Relaxed structures from a DFT study of Mo on Al's site in YAl3N4 (Cm)

They can include metastable forms and reference structures, such as a clean host or a free molecule. Learned potentials proposed many of the starting structures, and made any amorphous part.

A periodic cell (Al26MoN36Y9, charge -3, net moment 4 μB), relaxed in HSE06:
72
Lattice="0 -9.8123 0 9.1326 0 5.0285 -8.6343 -4.9061 5.0669" pbc="T T T"
N 0.148 -4.801 1.237
N 0.142 -8.18 1.273
N 0.137 -1.6 1.27
Al 1.851 -8.208 2.016
Al 1.832 -4.857 2.029
Al 1.829 -1.61 2.036
Al -1.375 -8.17 2.342
Al -1.346 -4.846 2.348
Al -1.32 -1.61 2.41
Al 4.537 -0.037 2.517
N -1.261 -6.502 3.191
N -1.222 -9.77 3.405
N -1.193 -3.246 3.394
N 4.622 -8.174 3.492
N 4.613 -4.97 3.496
N 4.626 -1.691 3.505
N 1.322 -8.199 3.83
N 1.282 -4.899 3.872
N 7.086 -3.343 3.944
N 1.268 -1.588 3.875
N -4.453 -13.02 4.05
N -4.592 -9.816 3.977
N 7.202 -6.557 3.977
N -4.545 -6.536 4.04
N 7.034 -9.798 4.162
Al 0.342 -6.579 4.206
Al 0.393 -9.765 4.406
Al 0.419 -3.237 4.419
Al -5.466 -11.451 4.498
Al -5.437 -8.169 4.542
Al 6.253 -8.172 4.502
Al 6.256 -4.942 4.482
Al 6.269 -1.655 4.481
Al -5.343 -4.857 4.61
Y -2.687 -9.913 5.045
Y -8.611 -11.412 5.057
Y 3.123 -11.438 5.071
Y 3.127 -8.104 5.107
Y -2.501 -6.626 5.09
Y 3.129 -4.892 5.117
Y -2.524 -3.363 5.167
N -0.256 -6.899 5.894
N 0.271 -12.879 6.382
N 3.356 -9.787 6.372
N -2.711 -8.318 6.404
N -2.721 -5.017 6.433
N 3.415 -3.237 6.414
N -2.564 -11.496 6.466
N -5.831 -11.438 6.493
N 0.114 -9.812 6.548
N -5.821 -8.161 6.543
N 5.955 -8.148 6.524
N 3.32 -6.491 6.491
N 5.994 -4.881 6.496
N 6.023 -1.632 6.55
N -5.803 -4.907 6.565
Al -0.817 -11.456 7.149
Al 5.061 -9.803 7.126
Al -0.95 -8.199 7.08
Al 5.059 -6.51 7.202
Mo -0.678 -5.336 7.239
Al 5.103 -3.242 7.18
Al -4.085 -11.477 7.534
Al 1.912 -9.788 7.531
Al 1.92 -3.232 7.512
Al -4.107 -8.216 7.558
Al 1.924 -6.419 7.766
N 2.051 -11.417 8.504
N 2.128 -8.208 8.539
N 2.25 -4.722 8.635
Y 0.449 -8.074 9.92
Y 0.489 -4.897 9.948

A periodic cell (Al26MoN36Y9, charge -1), relaxed in HSE06:
72
Lattice="0 -9.8123 0 9.1326 0 5.0285 -8.6343 -4.9061 5.0669" pbc="T T T"
N 0.131 -8.196 1.301
N 0.15 -4.909 1.327
N 0.129 -1.617 1.301
Al 1.838 -8.2 2.051
Al 1.855 -4.907 2.074
Al 1.837 -1.611 2.051
Al -1.337 -8.182 2.438
Al -1.337 -4.91 2.434
Al -1.338 -1.636 2.437
Al 4.567 -9.816 2.529
N -1.23 -9.816 3.438
N -1.221 -6.541 3.418
N 4.69 -4.909 3.44
N -1.221 -3.278 3.415
N 4.63 -8.139 3.484
N 4.627 -1.68 3.486
N 1.272 -8.193 3.902
N 1.31 -4.905 3.944
N 1.272 -1.617 3.901
N -4.624 -9.811 3.985
N -4.581 -6.534 4.021
N -4.578 -3.278 4.022
N 7.008 -9.813 4.058
Al 0.386 -9.812 4.43
Al 0.402 -6.557 4.408
Al 0.403 -3.253 4.405
Al -5.492 -11.457 4.511
Al -5.494 -8.167 4.511
Al 6.25 -8.162 4.502
Al -5.51 -4.905 4.502
Al 6.309 -4.906 4.46
Al 6.249 -1.651 4.503
Y 3.143 -11.464 5.077
Y -2.705 -9.815 5.058
Y 3.145 -8.166 5.075
Y -2.629 -6.499 5.134
Y 3.226 -4.908 5.077
Y -2.622 -3.318 5.137
N 0.22 -12.929 6.412
N -2.575 -11.445 6.417
N 3.361 -9.814 6.39
N -2.575 -8.183 6.416
N 0.219 -6.691 6.417
N 3.391 -6.543 6.413
N 3.392 -3.274 6.415
N -5.822 -11.449 6.523
N 0.114 -9.811 6.526
N -5.824 -8.176 6.521
N 6.015 -8.166 6.541
N -5.812 -4.906 6.533
N -2.589 -4.912 6.542
N 6.032 -4.908 6.504
N 6.015 -1.647 6.54
Al -0.853 -11.418 7.137
Al 5.064 -9.812 7.139
Al -0.853 -8.204 7.138
Al 5.084 -6.544 7.169
Mo -0.567 -4.9 7.239
Al 5.085 -3.271 7.17
Al -4.069 -11.45 7.524
Al 1.906 -9.815 7.528
Al -4.069 -8.181 7.524
Al 1.895 -6.571 7.509
Al 1.894 -3.246 7.508
N 2.016 -4.909 8.444
N 2.033 -11.443 8.512
N 2.03 -8.187 8.511
N -1.44 -11.449 9.015
N -1.44 -8.175 9.016
Y 0.406 -4.906 9.988
Y 0.5 -11.458 10.08
Y 0.499 -8.169 10.082

A periodic cell (Al26MoN36Y9, charge -2, net moment 3 μB), relaxed in HSE06:
72
Lattice="0 -9.8123 0 9.1326 0 5.0285 -8.6343 -4.9061 5.0669" pbc="T T T"
N 0.121 -8.227 1.264
N 0.18 -4.908 1.317
N 0.118 -1.589 1.262
Al 1.804 -8.2 2.066
Al 1.882 -4.906 2.072
Al 1.802 -1.611 2.064
Al -1.338 -8.195 2.418
Al -1.314 -4.911 2.424
Al -1.339 -1.623 2.417
Al 4.444 -9.814 2.585
N -1.247 -9.815 3.437
N -1.203 -6.562 3.352
N 4.728 -4.907 3.402
N -1.206 -3.257 3.351
N 4.591 -8.123 3.532
N 4.589 -1.691 3.532
N 1.231 -8.176 3.899
N 1.364 -4.904 3.927
N 1.228 -1.632 3.896
N -4.613 -9.813 3.994
N -4.558 -6.541 4.019
N -4.561 -3.272 4.017
N 6.986 -9.814 4.103
Al 0.373 -9.811 4.416
Al 6.333 -4.906 4.443
Al -5.474 -11.465 4.515
Al -5.473 -8.161 4.515
Al 6.233 -8.175 4.521
Al 0.366 -6.485 4.463
Al 0.364 -3.327 4.461
Al 6.231 -1.638 4.522
Al -5.447 -4.906 4.569
Y 3.273 -4.909 5.05
Y 3.076 -11.484 5.103
Y -2.696 -9.811 5.081
Y 3.081 -8.149 5.105
Y -2.59 -6.456 5.089
Y -2.591 -3.351 5.087
N 0.293 -12.9 6.446
N -2.55 -11.479 6.405
N 3.357 -9.817 6.393
N -2.55 -8.143 6.405
N 0.292 -6.724 6.45
N 3.413 -6.52 6.418
N 3.414 -3.299 6.417
N -5.815 -11.461 6.521
N 0.12 -9.812 6.537
N -5.815 -8.164 6.519
N 6.05 -4.908 6.485
N 6.008 -1.646 6.549
N 6.005 -8.169 6.551
N -5.861 -4.907 6.585
N -2.797 -4.902 6.552
Mo -0.814 -4.902 6.971
Al -0.825 -11.44 7.135
Al 5.064 -9.814 7.139
Al -0.825 -8.185 7.136
Al 5.102 -6.542 7.173
Al 5.102 -3.274 7.171
Al -4.049 -11.472 7.517
Al 1.911 -9.816 7.543
Al -4.05 -8.156 7.517
Al 1.935 -6.532 7.529
Al 1.935 -3.29 7.53
N 2.05 -11.453 8.519
N 2.051 -8.18 8.519
N 2.122 -4.911 8.539
N -1.428 -11.462 9.019
N -1.428 -8.161 9.019
Y 0.405 -4.906 9.925
Y 0.513 -11.456 10.084
Y 0.512 -8.172 10.084

A periodic cell (Al26MoN36Y9, net moment 3 μB), relaxed in HSE06:
72
Lattice="0 -9.8123 0 9.1326 0 5.0285 -8.6343 -4.9061 5.0669" pbc="T T T"
N 0.138 -8.178 1.323
N 0.151 -4.909 1.327
N 0.137 -1.64 1.322
Al 1.849 -8.181 2.063
Al 1.861 -4.907 2.066
Al 1.848 -1.633 2.062
Al -1.338 -8.177 2.449
Al -1.327 -4.911 2.441
Al -1.337 -1.644 2.449
Al 4.528 -9.816 2.511
N -1.225 -9.817 3.432
N -1.22 -6.545 3.435
N 4.716 -4.91 3.412
N -1.223 -3.278 3.436
N 4.661 -8.157 3.458
N 4.659 -1.662 3.46
N 1.287 -8.19 3.906
N 1.314 -4.906 3.93
N 1.284 -1.623 3.906
N -4.62 -9.813 3.977
N -4.627 -6.527 3.985
N -4.627 -3.286 3.984
N 7.077 -9.813 4.086
Al 0.399 -9.813 4.426
Al 0.414 -6.549 4.425
Al 6.327 -4.907 4.442
Al 0.413 -3.266 4.425
Al -5.508 -11.448 4.492
Al -5.507 -8.178 4.492
Al 6.271 -8.158 4.503
Al -5.544 -4.907 4.481
Al 6.27 -1.655 4.504
Y 9.077 -9.813 5.024
Y 3.232 -4.911 5.035
Y 3.164 -11.461 5.058
Y -2.697 -9.814 5.055
Y 3.169 -8.171 5.057
Y -2.69 -6.503 5.069
Y -2.691 -3.315 5.07
N -2.559 -11.473 6.381
N 3.362 -9.816 6.38
N -2.559 -8.155 6.382
N 0.222 -6.669 6.415
N 3.391 -6.534 6.386
N 3.392 -3.287 6.386
N 0.223 -3.145 6.415
N -5.812 -11.45 6.511
N 0.111 -9.813 6.506
N -5.812 -8.177 6.511
N 6.018 -8.162 6.533
N -5.823 -4.908 6.514
N -2.595 -4.909 6.519
N 6.045 -4.908 6.492
N 6.021 -1.653 6.532
Al -0.843 -11.429 7.122
Al 5.066 -9.814 7.131
Al -0.844 -8.198 7.122
Al 5.081 -6.536 7.137
Mo -0.738 -4.906 7.149
Al 5.082 -3.281 7.137
Al -4.047 -11.454 7.503
Al 1.894 -9.817 7.502
Al -4.048 -8.178 7.503
Al 1.921 -6.575 7.488
Al 1.922 -3.246 7.489
N 1.936 -4.91 8.45
N 2.019 -11.446 8.491
N 2.018 -8.187 8.49
N -1.425 -11.456 9
N -1.426 -8.169 8.999
Y 0.505 -11.453 10.081
Y 0.505 -8.178 10.081

A periodic cell (Al26MoN36Y9, charge +3), relaxed in DD-RSH-CAM:
72
Lattice="0 -9.8123 0 9.1326 0 5.0285 -8.6343 -4.9061 5.0669" pbc="T T T"
N 0.175 -8.219 1.281
N 0.176 -4.938 1.288
N 0.175 -1.658 1.28
N 2.816 -0.031 1.574
Al 1.827 -8.187 2.111
Al 1.832 -4.939 2.1
Al 1.828 -1.688 2.106
Al -1.303 -8.244 2.386
Al -1.307 -4.938 2.368
Al -1.301 -1.633 2.387
Al 4.476 -9.845 2.557
N -1.308 -6.589 3.33
N -1.31 -3.287 3.33
N -1.186 -9.844 3.391
N 4.681 -8.213 3.478
N 4.652 -4.939 3.507
N 4.678 -1.663 3.478
N 1.203 -4.938 3.935
N -4.7 -13.094 3.996
N -4.546 -9.845 4.002
N 1.243 -8.178 3.962
N -4.693 -6.596 3.986
N 1.245 -1.696 3.958
Al 0.3 -6.564 4.3
Al 0.302 -3.31 4.302
Al 0.389 -9.845 4.433
Al 6.3 -4.939 4.441
Al 6.275 -8.143 4.468
Al 6.271 -1.733 4.469
Al -5.456 -11.366 4.657
Al -5.455 -8.323 4.655
Al -5.427 -4.941 4.759
Y -2.636 -9.838 5.029
Y -2.708 -6.619 5.023
Y -2.711 -3.26 5.021
Y 3.165 -8.187 5.089
Y 3.121 -4.939 5.098
Y 3.162 -1.692 5.089
N -0.35 -6.484 6.272
N -0.344 -3.381 6.263
N -2.671 -11.461 6.384
N 3.382 -9.847 6.388
N -2.672 -8.225 6.386
N 6.095 -8.245 6.444
N 3.559 -6.56 6.385
N -2.711 -4.936 6.41
N 6.138 -4.939 6.439
N 3.561 -3.319 6.383
N 6.096 -1.632 6.446
N 0.066 -9.84 6.536
N -5.824 -11.466 6.591
N -5.826 -8.225 6.591
Al 5.281 -6.572 7.03
Mo -0.976 -4.926 7.039
Al 5.283 -3.307 7.024
Al -0.987 -11.416 7.131
Al 5.089 -9.844 7.115
Al -0.988 -8.266 7.133
Al -4.092 -11.459 7.556
Al 1.961 -9.846 7.552
Al -4.094 -8.23 7.556
Al 2.746 -6.588 7.97
Al 2.757 -3.288 7.974
N 2.137 -11.453 8.564
N 2.138 -8.236 8.563
N 2.199 -4.94 8.634
N -1.432 -4.94 8.877
N -1.44 -11.483 8.977
N -1.441 -8.204 8.978
Y 0.517 -11.477 10.044
Y 0.52 -8.212 10.042
Y 0.539 -4.939 10.042

A periodic cell (Al26MoN36Y9, charge +2, net moment 1 μB), relaxed in DD-RSH-CAM:
72
Lattice="0 -9.8123 0 9.1326 0 5.0285 -8.6343 -4.9061 5.0669" pbc="T T T"
N 0.163 -8.197 1.315
N 0.158 -4.962 1.314
N 0.17 -1.658 1.326
Al 1.852 -8.2 2.089
Al 1.846 -4.932 2.078
Al 1.852 -1.686 2.098
Al -1.318 -8.214 2.427
Al -1.325 -4.968 2.408
Al -1.318 -1.64 2.42
Al 4.538 -0.035 2.522
N -1.196 -9.837 3.417
N -1.217 -6.589 3.427
N -1.312 -3.304 3.358
N 4.7 -8.203 3.451
N 4.689 -4.933 3.464
N 4.679 -1.67 3.468
N 1.252 -4.924 3.934
N -4.582 -9.813 3.983
N 1.299 -8.212 3.951
N -4.59 -6.595 3.996
N -4.731 -3.313 3.963
N 1.253 -1.692 3.951
Al 0.317 -3.307 4.315
Al 0.398 -9.85 4.443
Al 0.413 -6.582 4.357
Al -5.498 -8.217 4.509
Al 6.289 -8.162 4.475
Al 6.31 -4.944 4.454
Al 6.288 -1.703 4.464
Al -5.465 -11.362 4.628
Al -5.478 -5.046 4.627
Y -2.667 -9.805 5.036
Y -8.619 -8.212 5.07
Y 3.213 -8.207 5.067
Y -2.669 -6.587 5.057
Y -8.618 -4.932 5.071
Y 3.175 -4.924 5.056
Y -2.73 -3.306 5.051
Y 3.166 -1.691 5.073
N -0.291 -3.317 6.265
N -2.664 -11.457 6.352
N 3.37 -9.857 6.386
N -2.565 -8.192 6.419
N 3.392 -6.557 6.391
N 3.539 -3.314 6.373
N 0.091 -9.862 6.533
N -5.817 -8.212 6.535
N 6.04 -8.208 6.483
N 0.121 -6.563 6.54
N -2.595 -4.952 6.462
N 6.084 -4.973 6.48
N 6.083 -1.637 6.471
N -5.815 -11.465 6.572
N -5.798 -4.953 6.574
Al 5.252 -3.311 7.05
Al -0.977 -11.419 7.113
Al 5.076 -9.843 7.12
Al 5.094 -6.571 7.125
Mo -0.794 -4.886 7.094
Al -0.881 -8.251 7.175
Al -4.073 -11.461 7.536
Al 1.922 -9.858 7.523
Al -4.054 -8.213 7.527
Al 2 -6.581 7.567
Al 2.703 -3.297 7.95
N 2.026 -8.217 8.501
N 2.12 -11.454 8.557
N 2.081 -4.957 8.559
N -1.438 -11.483 8.972
N -1.425 -8.212 9.023
N -1.441 -4.933 8.966
Y 0.512 -11.485 10.043

A periodic cell (Al26MoN36Y9, charge +1, net moment 2 μB), relaxed in DD-RSH-CAM:
72
Lattice="0 -9.8123 0 9.1326 0 5.0285 -8.6343 -4.9061 5.0669" pbc="T T T"
Y -0.01 -9.815 0.031
N 0.148 -8.169 1.342
N 0.142 -4.908 1.342
N 0.148 -1.647 1.342
Al 1.858 -8.172 2.075
Al 1.852 -4.907 2.073
Al 1.857 -1.641 2.074
Al -1.339 -4.91 2.446
Al -1.335 -8.179 2.451
Al -1.335 -1.64 2.452
N -1.215 -9.815 3.431
N 4.7 -8.171 3.435
N -1.234 -6.546 3.448
N 4.713 -4.908 3.428
N -1.235 -3.274 3.448
N 4.698 -1.644 3.436
N 1.294 -8.181 3.938
N 1.287 -4.906 3.948
N 1.292 -1.63 3.937
N -4.62 -9.812 3.971
N 7.16 -9.812 3.995
N -4.644 -6.533 3.969
N -4.645 -3.279 3.969
Al 0.398 -9.812 4.44
Al 0.406 -6.557 4.395
Al 0.405 -3.256 4.394
Al -5.514 -11.438 4.491
Al -5.514 -8.186 4.491
Al 6.292 -8.147 4.483
Al -5.538 -4.907 4.473
Al 6.318 -4.906 4.456
Al 6.292 -1.666 4.482
Y -2.699 -9.812 5.045
Y 3.206 -8.179 5.041
Y 3.216 -4.91 5.036
Y 3.203 -1.638 5.041
Y -8.627 -11.446 5.065
Y -8.627 -8.182 5.065
Y -2.72 -6.527 5.06
Y -2.722 -3.284 5.059
N -2.563 -11.458 6.381
N 3.356 -9.815 6.376
N -2.564 -8.166 6.381
N 3.375 -6.543 6.374
N 3.376 -3.275 6.373
N -5.813 -11.445 6.525
N 0.104 -9.811 6.515
N -5.813 -8.18 6.526
N 6.025 -8.173 6.505
N 0.162 -6.61 6.495
N -5.808 -4.907 6.516
N -2.512 -4.906 6.469
N 6.032 -4.907 6.502
N 0.164 -3.202 6.493
N 6.026 -1.641 6.504
Al -0.873 -11.403 7.142
Al 5.056 -9.813 7.126
Al -0.874 -8.22 7.143
Al 5.069 -6.538 7.123
Al 5.069 -3.275 7.123
Mo -0.682 -4.904 7.18
Al -4.041 -11.444 7.505
Al 1.896 -9.815 7.503
Al -4.042 -8.184 7.506
Al 1.949 -6.578 7.519
Al -4.053 -4.908 7.549
Al 1.951 -3.238 7.519
N 2.013 -11.439 8.499
N 2.013 -8.19 8.498
N 1.936 -4.908 8.457
N -1.422 -11.447 9.007
N -1.423 -8.177 9.008

A periodic cell (Al26MoN36Y9, net moment 1 μB), relaxed in DD-RSH-CAM:
72
Lattice="0 -9.8123 0 9.1326 0 5.0285 -8.6343 -4.9061 5.0669" pbc="T T T"
N 0.142 -8.239 1.256
N 0.169 -4.976 1.292
N 0.153 -1.61 1.264
Al 1.823 -8.225 2.066
Al 1.847 -4.937 2.077
Al 1.828 -1.652 2.07
Al -1.315 -8.225 2.411
Al -1.311 -4.984 2.394
Al -1.317 -1.636 2.39
Al 4.515 -9.829 2.574
N -1.299 -3.311 3.295
N -1.209 -9.848 3.417
N -1.196 -6.6 3.399
N 4.625 -8.149 3.504
N 4.682 -4.917 3.463
N 4.61 -1.693 3.512
N 1.274 -8.221 3.918
N 1.276 -4.924 3.931
N 1.235 -1.682 3.906
N -4.577 -9.82 3.996
N 7.034 -9.849 3.953
N -4.529 -6.606 4.033
N -4.698 -3.311 3.978
Al 0.302 -3.304 4.321
Al 0.388 -9.854 4.421
Al 0.406 -6.582 4.406
Al 6.317 -4.948 4.44
Al -5.471 -8.208 4.521
Al 6.254 -8.199 4.47
Al 6.254 -1.673 4.471
Al -5.443 -11.379 4.635
Al -5.434 -5.055 4.668
Y -2.664 -9.751 5.054
Y -8.613 -8.206 5.069
Y 3.155 -8.211 5.095
Y -2.588 -6.496 5.118
Y 3.193 -4.946 5.075
Y -2.662 -3.292 5.069
Y 3.109 -1.721 5.097
N -0.243 -3.218 6.185
N -2.681 -11.413 6.359
N 3.374 -9.877 6.391
N -2.549 -8.146 6.448
N 3.42 -6.572 6.417
N 3.555 -3.336 6.389
N 0.108 -9.861 6.533
N -5.823 -8.207 6.528
N 6.036 -8.218 6.514
N 0.247 -6.654 6.503
N 6.093 -4.985 6.475
N -2.727 -4.873 6.504
N 6.068 -1.647 6.498
N -5.823 -11.47 6.568
N -5.816 -4.947 6.601
Mo -0.755 -4.88 6.997
Al -0.955 -11.451 7.082
Al 5.082 -9.852 7.127
Al 5.269 -3.318 7.076
Al -0.836 -8.227 7.17
Al 5.117 -6.591 7.155
Al -4.085 -11.455 7.545
Al 1.936 -9.87 7.541
Al -4.06 -8.191 7.538
Al 1.985 -6.598 7.556
Al 2.72 -3.329 7.968
N 2.054 -8.234 8.518
N 2.142 -11.473 8.564
N 2.156 -4.993 8.581
N -1.446 -11.494 8.961
N -1.419 -8.205 9.031
Y 0.417 -4.929 9.94
Y 0.506 -11.501 10.021

A periodic cell (Al26MoN36Y9, charge -1, net moment 2 μB), relaxed in DD-RSH-CAM:
72
Lattice="0 -9.8123 0 9.1326 0 5.0285 -8.6343 -4.9061 5.0669" pbc="T T T"
N 0.133 -8.211 1.279
N 0.168 -4.907 1.319
N 0.131 -1.605 1.28
Al 1.825 -8.197 2.059
Al 1.873 -4.906 2.066
Al 1.823 -1.615 2.059
Al -1.333 -8.188 2.422
Al -1.319 -4.91 2.423
Al -1.333 -1.63 2.423
Al 4.515 -9.815 2.558
N -1.231 -9.815 3.428
N -1.206 -6.558 3.374
N 4.728 -4.908 3.404
N -1.21 -3.262 3.377
N 4.629 -8.132 3.496
N 4.626 -1.685 3.497
N 1.257 -8.179 3.903
N 1.347 -4.904 3.925
N 1.253 -1.63 3.901
N -4.612 -9.812 3.985
N -4.589 -6.529 4.004
N -4.592 -3.282 4.003
N 7.017 -9.812 4.094
Al 0.384 -9.811 4.41
Al 0.382 -6.508 4.433
Al 6.331 -4.906 4.441
Al 0.38 -3.304 4.435
Al -5.483 -11.454 4.507
Al -5.483 -8.169 4.506
Al 6.253 -8.175 4.506
Al -5.497 -4.907 4.52
Al 6.251 -1.637 4.507
Y 3.261 -4.908 5.04
Y 3.123 -11.472 5.072
Y -2.692 -9.813 5.06
Y 3.129 -8.16 5.071
Y -2.624 -6.466 5.075
Y -2.626 -3.349 5.076
N -2.553 -11.481 6.384
N 3.357 -9.816 6.381
N -2.555 -8.146 6.384
N 3.398 -6.531 6.397
N 3.401 -3.287 6.397
N 0.244 -12.926 6.455
N -5.813 -11.455 6.515
N 0.115 -9.811 6.53
N -5.814 -8.17 6.514
N 6.007 -8.164 6.546
N 0.241 -6.695 6.454
N 6.038 -4.907 6.491
N 6.011 -1.648 6.545
N -5.827 -4.906 6.555
N -2.681 -4.908 6.555
Mo -0.716 -4.903 6.918
Al -0.844 -11.42 7.138
Al 5.062 -9.813 7.132
Al -0.846 -8.202 7.137
Al 5.088 -6.542 7.154
Al 5.089 -3.272 7.153
Al -4.043 -11.462 7.507
Al 1.914 -9.815 7.527
Al -4.045 -8.167 7.508
Al 1.947 -6.565 7.52
Al 1.95 -3.254 7.521
N 2.046 -11.445 8.51
N 2.045 -8.185 8.509
N 2.026 -4.91 8.478
N -1.426 -11.456 9.012
N -1.427 -8.166 9.011
Y 0.397 -4.908 9.981
Y 0.512 -11.451 10.081
Y 0.51 -8.176 10.081

A periodic cell (Al26MoN36Y9, charge -2, net moment 1 μB), relaxed in DD-RSH-CAM:
72
Lattice="0 -9.8123 0 9.1326 0 5.0285 -8.6343 -4.9061 5.0669" pbc="T T T"
N 0.117 -8.214 1.263
N 0.171 -4.908 1.306
N 0.114 -1.601 1.264
Al 1.81 -8.206 2.043
Al 1.809 -1.608 2.042
Al 1.869 -4.907 2.065
Al -1.331 -8.178 2.427
Al -1.308 -4.907 2.427
Al -1.333 -1.633 2.427
Al 4.473 -9.813 2.584
N -1.237 -9.812 3.434
N -1.198 -6.546 3.381
N 4.709 -4.907 3.424
N -1.201 -3.267 3.382
N 4.586 -8.114 3.529
N 4.584 -1.699 3.53
N 1.259 -8.197 3.874
N 1.356 -4.906 3.922
N 1.257 -1.617 3.873
N -4.613 -9.812 3.995
N -4.551 -6.529 4.041
N -4.552 -3.286 4.041
N 6.934 -9.814 4.139
Al 0.384 -9.813 4.397
Al 0.4 -6.53 4.423
Al 6.322 -4.908 4.448
Al 0.399 -3.285 4.422
Al -5.472 -11.468 4.511
Al -5.473 -8.158 4.512
Al 6.222 -8.163 4.52
Al -5.486 -4.908 4.523
Al 6.221 -1.652 4.522
Y 3.084 -11.482 5.105
Y -2.696 -9.814 5.068
Y 3.088 -8.15 5.104
Y 3.25 -4.909 5.071
Y -2.566 -6.465 5.15
Y -2.564 -3.352 5.152
N 0.294 -12.86 6.37
N -2.557 -11.46 6.415
N 3.365 -9.815 6.388
N -2.558 -8.168 6.415
N 0.292 -6.762 6.373
N 3.412 -6.528 6.424
N 3.412 -3.29 6.426
N -5.818 -11.458 6.515
N 0.128 -9.812 6.534
N -5.819 -8.17 6.514
N -5.85 -4.908 6.55
N 6.045 -4.908 6.506
N 6.007 -8.16 6.57
N -2.745 -4.911 6.591
N 6.008 -1.654 6.569
Al -0.824 -11.432 7.129
Al 5.065 -9.812 7.144
Al -0.826 -8.192 7.13
Mo -0.715 -4.902 7.105
Al 5.095 -6.539 7.19
Al 5.095 -3.276 7.191
Al -4.055 -11.46 7.523
Al 1.921 -9.812 7.538
Al -4.056 -8.166 7.524
Al 1.905 -6.559 7.502
Al 1.904 -3.253 7.504
N 2.052 -11.444 8.516
N 2.05 -8.18 8.515
N 2.034 -4.907 8.464
N -1.437 -11.456 9.02
N -1.438 -8.171 9.021
Y 0.362 -4.909 9.935
Y 0.505 -11.457 10.068
Y 0.504 -8.17 10.07

A periodic cell (Al26MoN36Y9, charge -3, net moment 4 μB), relaxed in DD-RSH-CAM:
72
Lattice="0 -9.8123 0 9.1326 0 5.0285 -8.6343 -4.9061 5.0669" pbc="T T T"
N 0.148 -4.8 1.231
N 0.143 -8.177 1.272
N 0.132 -1.603 1.258
Al 1.846 -8.206 2.022
Al 1.824 -4.857 2.033
Al 1.818 -1.611 2.033
Al -1.371 -8.163 2.342
Al -1.336 -4.846 2.347
Al -1.315 -1.609 2.406
Al 4.529 -3.315 2.494
Al 4.531 -0.038 2.512
N -1.262 -6.497 3.191
N -1.217 -9.767 3.401
N -1.19 -3.243 3.397
N 4.625 -8.175 3.492
N 4.614 -4.973 3.504
N 4.624 -1.69 3.504
N 1.323 -8.193 3.835
N 1.268 -11.395 3.87
N 1.283 -4.896 3.878
N -4.455 -13.02 4.047
N -4.584 -9.82 3.978
N 7.205 -6.567 3.978
N -4.559 -6.538 4.032
N 7.084 -3.351 3.95
N 7.035 -9.81 4.175
Al 0.333 -6.579 4.214
Al 0.394 -9.76 4.401
Al 0.419 -3.229 4.422
Al -5.462 -11.45 4.498
Al -5.433 -8.179 4.547
Al 6.257 -8.185 4.497
Al 6.257 -4.952 4.481
Al 6.262 -1.662 4.483
Al -5.347 -4.854 4.603
Y -2.682 -9.914 5.045
Y -8.609 -11.412 5.054
Y 3.117 -11.439 5.07
Y 3.129 -8.107 5.103
Y -2.514 -6.63 5.083
Y 3.125 -4.889 5.117
Y -2.529 -3.36 5.16
N -0.295 -6.9 5.883
N 0.296 -12.852 6.38
N 3.355 -9.787 6.372
N -2.721 -8.32 6.402
N -2.735 -5.018 6.422
N 3.419 -3.236 6.41
N -2.559 -11.497 6.465
N -5.828 -11.438 6.496
N 5.957 -8.153 6.522
N 3.329 -6.493 6.48
N 5.996 -4.881 6.504
N 0.106 -9.798 6.559
N -5.823 -8.161 6.552
N -5.813 -4.906 6.56
N 6.021 -1.636 6.554
Al -0.811 -11.452 7.147
Al 5.057 -9.804 7.126
Al -0.961 -8.197 7.074
Al 5.06 -6.518 7.2
Mo -0.688 -5.344 7.246
Al 5.101 -3.242 7.178
Al 1.934 -13.029 7.514
Al -4.074 -11.476 7.538
Al 1.919 -9.787 7.537
Al 1.965 -6.424 7.778
N 2.061 -11.411 8.51
N 2.139 -8.214 8.551
N 2.247 -4.715 8.63
Y 0.445 -8.082 9.913
Y 0.491 -4.886 9.953

A periodic cell (Al26MoN36Y9, charge -1), relaxed in DD-RSH-CAM:
72
Lattice="0 -9.8123 0 9.1326 0 5.0285 -8.6343 -4.9061 5.0669" pbc="T T T"
N 0.127 -8.195 1.301
N 0.15 -4.908 1.327
N 0.126 -1.618 1.301
Al 1.832 -8.2 2.052
Al 1.852 -4.906 2.076
Al 1.832 -1.611 2.052
Al -1.335 -8.181 2.441
Al -1.33 -4.91 2.44
Al -1.336 -1.638 2.441
Al 4.568 -0.004 2.522
N -1.226 -9.816 3.44
N -1.215 -6.541 3.423
N 4.696 -4.909 3.443
N -1.215 -3.278 3.422
N 4.637 -8.14 3.484
N 4.635 -1.679 3.485
N 1.274 -8.194 3.902
N 1.31 -4.905 3.945
N 1.274 -1.616 3.901
N -4.625 -9.811 3.988
N -4.591 -6.533 4.016
N -4.588 -3.278 4.017
N 7.013 -9.813 4.068
Al 0.387 -9.812 4.425
Al 0.405 -6.561 4.413
Al 0.405 -3.25 4.41
Al -5.495 -11.456 4.51
Al -5.496 -8.168 4.509
Al 6.252 -8.165 4.502
Al -5.518 -4.905 4.497
Al 6.313 -4.906 4.458
Al 6.251 -1.648 4.503
Y 3.146 -11.462 5.073
Y -2.704 -9.814 5.059
Y 3.149 -8.169 5.072
Y -2.638 -6.506 5.128
Y 3.226 -4.907 5.073
Y -2.633 -3.312 5.13
N 0.227 -12.926 6.418
N -2.573 -11.444 6.417
N 3.361 -9.814 6.39
N -2.573 -8.185 6.417
N 0.226 -6.695 6.421
N 3.391 -6.544 6.407
N 3.393 -3.274 6.408
N -5.823 -11.449 6.527
N 0.113 -9.811 6.53
N -5.824 -8.176 6.526
N 6.013 -8.165 6.547
N -5.822 -4.906 6.535
N -2.611 -4.911 6.518
N 6.034 -4.908 6.511
N 6.013 -1.647 6.546
Al -0.852 -11.417 7.134
Al 5.061 -9.812 7.142
Al -0.852 -8.204 7.136
Al 5.079 -6.544 7.167
Mo -0.579 -4.901 7.232
Al 5.08 -3.27 7.168
Al -4.061 -11.451 7.526
Al 1.91 -9.815 7.529
Al -4.062 -8.18 7.527
Al 1.902 -6.574 7.503
Al 1.903 -3.244 7.503
N 2.005 -4.909 8.441
N 2.034 -11.443 8.514
N 2.031 -8.187 8.513
N -1.436 -11.45 9.015
N -1.437 -8.173 9.016
Y 0.404 -4.907 9.992
Y 0.5 -11.457 10.082
Y 0.5 -8.17 10.084
